Relaxed structures from a DFT study of an O vacancy near the interface of amorphous HfO2 on amorphous In3GaZn2O8

They can include metastable forms and reference structures, such as a clean host or a free molecule. Learned potentials proposed many of the starting structures, and made any amorphous part.

A periodic cell (Ga20Hf80In60O319Zn40), relaxed in HSE06:
519
Lattice="11 11 0 -11 11 0 0 0 26.6804" pbc="T T T"
O 4.344 5.789 0.331
In 1.718 9.247 0.264
O 4.338 16.784 0.326
In 1.717 20.247 0.265
O -5.953 11.037 0.528
O 5.034 11.043 0.536
Ga 0.839 4.081 0.749
O -7.525 8.289 0.716
O 3.477 8.293 0.722
Ga 0.832 15.081 0.762
In -1.355 1.829 0.948
O -0.482 5.401 0.918
O -0.488 16.402 0.935
In -1.355 12.829 0.955
O 0.406 7.795 1.121
Zn -5.933 12.894 1.101
Zn 5.051 12.899 1.112
O 0.404 18.795 1.124
O -3.968 5.316 1.422
Zn -4.095 7.402 1.417
Zn 6.902 7.408 1.424
O -3.964 16.319 1.437
O -3.564 9.674 1.463
O 7.428 9.674 1.467
O -2.141 7.358 1.565
O -2.145 18.362 1.566
In -1.388 9.403 1.789
In -1.392 20.397 1.799
O 0.602 2.597 1.907
In -6.146 9.523 1.948
O 0.698 10.224 1.898
In -9.097 11.954 1.926
In 1.904 11.952 1.927
O 0.596 13.593 1.917
O 0.694 21.224 1.898
O 1.945 5.067 1.969
In 4.849 9.528 1.957
O 1.937 16.067 1.983
In 3.665 6.534 2.112
In 3.658 17.531 2.105
In -2.103 5.279 2.346
Zn -3.78 11.428 2.275
Zn 7.213 11.429 2.272
Ga 0.734 6.461 2.396
O -7.44 13.169 2.422
O 3.551 13.171 2.446
Zn -5.071 15.141 2.43
Zn 5.931 15.142 2.429
In -2.105 16.295 2.375
Ga 0.73 17.468 2.405
O -1.763 11.421 2.479
O 9.235 11.416 2.471
O -4.556 13.297 2.514
O 6.444 13.298 2.501
O -1.824 3.22 2.767
O -5.621 7.633 2.753
O 5.382 7.638 2.766
O -1.825 14.232 2.795
O -7.886 10.421 2.911
O 3.107 10.42 2.923
Zn 3.027 3.826 3.282
O 2.116 7.364 3.263
Zn 3.019 14.832 3.305
O 2.117 18.371 3.261
O 4.611 5.046 3.449
O 4.606 16.045 3.441
O -5.226 10.716 3.528
O 5.764 10.722 3.535
O -0.505 5.974 3.654
In 1.523 9.255 3.686
O -0.506 17.003 3.674
In 1.525 20.265 3.676
Zn -6.781 11.857 3.823
Zn 4.203 11.853 3.848
O -0.754 9.108 3.88
O -0.752 20.11 3.901
In 0.003 3.376 3.999
Zn -3.244 13.463 3.975
Zn 7.762 13.454 3.958
In -0.002 14.378 4.013
O -3.106 5.635 4.238
O 0.659 1.303 4.298
O 0.637 12.315 4.321
O -3.098 16.651 4.272
In -1.066 11.127 4.518
In 9.933 11.145 4.506
In -5.238 6.583 4.654
In 5.771 6.588 4.672
In -1.772 7.394 4.666
In -1.765 18.408 4.716
O 1.852 3.998 4.77
O 1.838 15.026 4.792
O -3.73 8.102 4.859
O 7.274 8.114 4.884
O -3.001 11.692 4.934
O 7.997 11.697 4.927
In -4.371 9.944 5.299
In 6.609 9.954 5.306
O 3.456 12.334 5.503
O -7.53 12.359 5.474
O -1.203 3.681 5.638
O 3.83 6.908 5.671
O -9.158 9.312 5.72
O 1.827 9.288 5.732
O -3.914 14.119 5.699
O 7.05 14.11 5.669
O -1.182 14.738 5.666
O 3.819 17.918 5.654
Ga -2.916 4.661 5.849
Ga -2.904 15.687 5.894
In 2.607 5.263 6.233
In -9.473 12.141 6.235
O -6.271 9.744 6.275
O 4.716 9.722 6.308
In 1.51 12.133 6.251
In 2.58 16.301 6.252
O -4.693 5.522 6.351
O -4.676 16.534 6.378
O -1.11 7.915 6.547
Ga -7.643 8.493 6.477
Ga 3.336 8.47 6.504
O -0.365 11.02 6.528
O 10.641 11.036 6.505
O -1.105 18.912 6.619
Ga -6.738 11.442 6.869
Ga 4.234 11.413 6.914
In -3.379 12.417 6.938
In 7.6 12.44 6.93
Zn -5.48 14.61 6.896
Zn 5.487 14.606 6.867
Zn 0.312 20.181 6.933
Zn 0.31 9.158 6.975
O -3.584 10.357 7.192
O 7.422 10.378 7.179
O -2.195 5.305 7.447
O -5.43 12.588 7.399
O 5.545 12.586 7.394
O 3.846 4.279 7.516
O 1.019 5.505 7.485
O 3.824 15.29 7.505
O -2.174 16.341 7.504
O 1.004 16.587 7.55
In -0.433 3.976 7.659
In -0.415 14.98 7.659
O 0.835 2.245 7.908
Ga -1.862 7.038 7.936
O -8.245 11.322 7.881
O 2.698 11.292 7.89
O 0.844 13.265 7.911
Ga -1.924 18.089 8.007
O -1.948 2.311 8.058
O -1.929 13.286 8.062
Zn -4.64 6.049 8.173
O -8.116 8.126 8.218
O 2.808 8.098 8.233
Zn -4.681 17.062 8.202
In 10.296 11.597 8.533
In -0.701 11.553 8.569
O -3.472 7.55 8.73
O 7.45 7.594 8.74
O -4.665 15.075 8.83
O 6.336 15.06 8.804
O 0.563 20.81 8.793
O 0.479 9.743 8.862
Zn 1.472 6.708 8.987
Zn 1.587 17.745 9.003
In -3.969 9.655 9.081
In 6.998 9.723 9.069
O -0.607 6.996 9.284
Zn -5.585 12.311 9.412
Zn 5.413 12.327 9.414
Zn -8.875 12.923 9.352
Zn 2.122 12.921 9.355
In -8.264 9.81 9.484
In 2.632 9.783 9.504
O 4.923 10.409 9.534
O -0.843 18.126 9.543
In 4.301 4.449 9.576
O -5.999 10.38 9.571
In 4.322 15.453 9.555
In -2.981 3.329 9.74
O -1.961 10.013 9.726
O 9.074 9.983 9.693
O -3.716 12.196 9.725
O 7.286 12.154 9.698
In -2.985 14.294 9.728
O -0.968 4.209 9.779
O -5.723 6.406 9.838
O -0.941 15.149 9.759
O 5.267 6.395 9.888
O -7.016 13.439 9.897
O 3.975 13.452 9.885
Ga -0.346 19.919 10.167
O 2.653 5.635 10.257
Ga -0.499 8.772 10.255
O 2.688 16.628 10.265
O -0.581 1.157 10.498
O -0.581 12.16 10.523
O 1.371 18.996 10.625
O 1.297 7.99 10.713
O -8.683 11.427 10.72
O 2.303 11.433 10.73
Ga -1.191 16.729 10.727
Ga -1.21 5.874 10.771
In -3.989 7.04 10.986
In 6.986 7.086 11.01
O -4.356 9.064 11.146
O 6.602 9.154 11.095
O -2.958 16.276 11.149
O 1.639 2.938 11.169
O -3 5.24 11.155
In 3.755 7.159 11.17
In 8.525 11.521 11.247
O 1.646 13.939 11.181
In 3.791 18.162 11.165
O -1.85 7.634 11.326
In -2.478 11.537 11.257
O -7.422 9.133 11.527
O 3.536 9.131 11.528
Ga 5.104 10.148 11.522
In -0.398 2.988 11.568
Ga -5.833 10.111 11.559
In -0.383 13.961 11.613
O -2.498 2.672 11.732
O -2.493 13.684 11.747
Zn -10.238 11.331 11.828
Zn 0.766 11.337 11.856
In -7.456 12.894 11.932
In 3.541 12.904 11.925
O -0.218 20.594 11.981
O 4.033 4.051 12.116
In 2.014 4.749 12.109
O -0.214 9.658 12.083
O 4.05 15.044 12.116
In 2.041 15.749 12.109
O -0.13 16.168 12.133
O -0.141 5.197 12.158
O -5.583 11.87 12.226
O 5.392 11.885 12.214
O -5.579 6.73 12.555
O 5.402 6.755 12.586
In -2.104 19.473 12.735
In 1.303 8.291 12.782
In 1.268 19.265 12.754
Zn -2.964 4.168 12.891
Zn -2.975 15.179 12.893
O -2.944 10.678 13.039
O 8.081 10.727 13.047
O -0.187 1.452 13.122
In -1.885 8.768 13.087
O 2.597 17.58 13.13
O 2.593 6.566 13.158
O -0.19 12.466 13.162
Ga 4.956 5.09 13.282
Ga 4.98 16.076 13.277
O -8.414 11.971 13.549
O 2.588 11.976 13.554
O -5.807 9.837 13.665
O 5.179 9.844 13.654
O -0.363 18.376 13.721
O -4.621 15.088 13.802
O 6.393 15.077 13.811
O 1.196 3.884 13.938
O -0.313 7.455 13.851
O 1.215 14.889 13.929
Zn -5.133 8.034 13.995
Zn 5.873 8.047 14.025
O -3.276 7.736 14.116
Hf -4.655 11.402 14.22
Hf 6.368 11.381 14.202
Zn -7.657 10.335 14.314
Zn 3.367 10.349 14.332
O -1.823 4.569 14.409
Hf -0.045 5.541 14.361
O 7.726 8.016 14.362
O -1.82 15.558 14.4
Hf -0.049 16.527 14.359
O 2.218 8.752 14.64
Zn 9.729 11.565 14.564
O 2.193 19.737 14.618
Hf 1.129 1.974 14.694
Zn -1.232 11.712 14.71
Hf 1.177 12.992 14.699
O 4.311 5.294 15.018
O 4.302 16.294 15
O -5.796 12.919 15.098
O 5.215 12.908 15.103
Hf 3.114 6.989 15.346
Hf 3.113 17.991 15.333
O -10.542 10.918 15.376
O 0.477 10.94 15.403
O -2.945 11.446 15.402
O 8.055 11.476 15.41
O -0.602 2.4 15.638
Zn -2.72 6.7 15.581
Zn -2.685 17.774 15.612
O -6.13 7.971 15.675
O 4.859 7.97 15.7
O -0.575 13.433 15.659
O 1.474 5.882 15.804
Hf -5.185 14.9 15.781
Hf 5.81 14.885 15.781
O 1.468 16.895 15.791
O -1.001 5.93 16.24
O -5.165 10.749 16.177
O 5.847 10.741 16.186
O -8.567 13.342 16.221
O 2.453 13.364 16.226
O -1.001 16.936 16.235
O -7.903 10.694 16.275
O 3.105 10.707 16.289
Hf -1.748 3.834 16.426
O -4.076 5.455 16.389
O -3.53 13.802 16.401
O 7.464 13.819 16.422
Hf -1.763 14.86 16.436
O -4.027 16.438 16.386
Hf -9.654 9.726 16.676
Hf 1.364 9.724 16.687
Hf -6.681 12.196 16.834
Hf 4.343 12.191 16.843
O -3.366 7.934 17.072
O 2.442 7.815 17.243
O 7.622 7.899 17.156
Hf -5.197 8.924 17.201
Hf 5.811 8.923 17.209
O 2.446 18.815 17.234
Hf -3.222 11.921 17.328
Hf 7.788 11.918 17.321
O -6.37 14.388 17.332
O 4.636 14.388 17.344
O -0.223 8.28 17.384
O -0.226 19.274 17.394
O 0.139 4.102 17.584
Hf 0.633 6.402 17.622
O 0.143 15.114 17.588
Hf 0.64 17.403 17.625
O -1.537 10.689 17.678
O 9.469 10.682 17.688
Hf 2.023 3.312 17.895
Hf 2.029 14.314 17.904
O -1.744 2.087 18.24
O -2.36 4.662 18.21
O -1.756 13.086 18.244
O -2.354 15.664 18.223
Hf -1.966 8.81 18.35
O -5.069 12.268 18.317
O 5.936 12.267 18.325
Hf -3.917 6.013 18.35
O -5.7 7.391 18.436
O 5.292 7.385 18.445
Hf -3.909 17.022 18.357
Hf -1.964 19.811 18.375
O -6.512 9.896 18.527
O 4.495 9.893 18.532
O -3.789 10.027 18.521
O 7.219 10.031 18.533
O -9.72 10.672 18.472
O 1.283 10.669 18.481
O 2.174 5.183 18.702
O -7.642 12.879 18.672
O 3.359 12.879 18.678
O 2.182 16.187 18.702
O 0.903 2.143 19.126
O 0.897 13.142 19.122
Hf -0.513 0.577 19.229
Hf -0.515 11.572 19.23
O -5.026 15.796 19.312
O 5.979 15.8 19.326
Hf -0.944 3.688 19.426
Hf -7.366 8.156 19.417
Hf 3.637 8.153 19.419
Hf -5.768 13.991 19.441
Hf 5.236 13.989 19.444
Hf -0.935 14.685 19.431
O -0.307 5.888 19.5
O -2.655 7.191 19.503
O -0.301 16.886 19.506
O -2.648 18.181 19.532
O 1.526 7.738 19.771
O 1.527 18.738 19.768
O -0.983 9.494 20.004
Hf -5.11 10.702 20.028
Hf 5.894 10.703 20.032
O -0.984 20.494 20.022
Hf -8.507 11.686 20.091
Hf 2.495 11.684 20.095
O -4.181 13.434 20.509
O 6.823 13.434 20.513
Hf 1.537 5.791 20.627
Hf 1.541 16.791 20.63
O -1.169 1.956 20.701
O -2.284 4.508 20.727
O 3.636 6.552 20.66
O -6.489 12.04 20.725
O 4.513 12.041 20.73
O -1.166 12.952 20.703
O -2.274 15.498 20.737
O 3.638 17.555 20.658
O -8.281 9.733 20.759
O 2.72 9.733 20.763
O -5.936 9.028 20.906
O 5.065 9.029 20.913
O 0.486 4.005 21.032
O -10.363 11.2 21.004
O 0.635 11.199 21.005
O 0.493 15.002 21.035
Hf -1.691 6.348 21.136
Hf -1.685 17.34 21.149
Hf 0.711 9.085 21.195
O -6.693 14.69 21.155
O 4.304 14.69 21.155
Hf 0.713 20.086 21.2
O -3.689 10.632 21.386
O 7.312 10.632 21.395
O -8.697 12.936 21.719
O 2.302 12.933 21.722
O 0.113 6.99 21.881
O 0.119 17.989 21.886
Hf -3.515 14.486 21.989
Hf 7.489 14.488 21.99
Hf 0.319 2.161 22.073
O -2.947 7.614 22.102
Hf 0.32 13.157 22.077
O -2.941 18.61 22.114
Hf 4.397 5.493 22.235
Hf 4.398 16.493 22.233
O -4.583 5.211 22.391
O -4.583 16.213 22.39
O 2.26 5.638 22.533
O 2.264 16.641 22.535
Hf -7.095 9.149 22.606
Hf 3.903 9.152 22.608
Hf -2.784 9.527 22.665
Hf 8.22 9.524 22.668
Hf -6.845 13.153 22.654
Hf 4.156 13.154 22.656
O 1.967 8.569 22.831
O -0.769 9.409 22.802
O 1.97 19.569 22.833
O -0.764 20.407 22.807
O -2.134 5.367 23.076
O -6.785 11.043 23.124
O 4.212 11.047 23.129
O -2.136 16.366 23.084
O -2.104 2.622 23.276
O -6.201 7.379 23.273
O 4.795 7.381 23.277
O -4.804 13.363 23.261
O 6.197 13.364 23.261
O -2.107 13.621 23.277
O 4.04 4.052 23.642
O 4.041 15.053 23.641
O 0.602 0.688 23.72
O 0.603 11.687 23.723
O 0.426 3.258 23.814
Hf -3.725 6.588 23.799
Hf 1.356 6.868 23.817
O 0.424 14.256 23.819
Hf -3.726 17.588 23.802
Hf 1.353 17.869 23.82
O -3.711 8.649 24.265
O 7.29 8.649 24.268
O -2.379 10.917 24.251
O 8.623 10.915 24.252
Hf -1.279 4.222 24.548
O -7.787 12.83 24.563
O 3.211 12.836 24.568
Hf -1.28 15.219 24.552
Hf -0.48 10.257 24.688
Hf -3.459 12.709 24.673
Hf 7.542 12.707 24.672
Hf -0.477 21.257 24.69
O -7.244 9.212 24.849
O -0.058 5.918 24.908
O 3.751 9.216 24.855
O -4.856 11.201 24.943
O 6.143 11.2 24.949
O -0.059 16.917 24.915
O -5.234 5.815 25.003
O 5.762 5.813 25.005
O 2.817 6.315 25.045
O 2.817 17.314 25.043
O 0.595 8.515 25.243
O 0.596 19.514 25.245
Hf 1.174 1.914 25.253
Hf -6.865 11.127 25.267
Hf 4.134 11.132 25.271
Hf 1.171 12.913 25.26
O -2.959 3.512 25.482
O -2.573 6.253 25.48
O -2.96 14.513 25.484
O -2.578 17.252 25.488
Hf 3.858 4.353 25.607
Hf -6.503 7.401 25.587
Hf 4.496 7.405 25.591
Hf 3.847 15.347 25.605
Hf -3.692 9.9 26.071
Hf 7.311 9.898 26.071
O -0.144 0.586 26.191
O -0.401 3.136 26.205
O -1.692 9.158 26.214
O -0.15 11.585 26.191
O -0.404 14.136 26.214
O -1.69 20.158 26.218
O 2.169 3.523 26.275
Zn -4.237 4.691 26.302
O 2.162 14.523 26.285
Zn -4.225 15.704 26.309
Hf -0.963 7.119 26.359
O -5.724 14.208 26.411
O 5.265 14.203 26.41
Hf -0.966 18.117 26.366
O -8.617 11.298 26.506
O 2.378 11.303 26.507
O -4.954 8.319 26.556
O 6.048 8.318 26.556
O -3.043 11.973 26.633
O 7.959 11.97 26.63
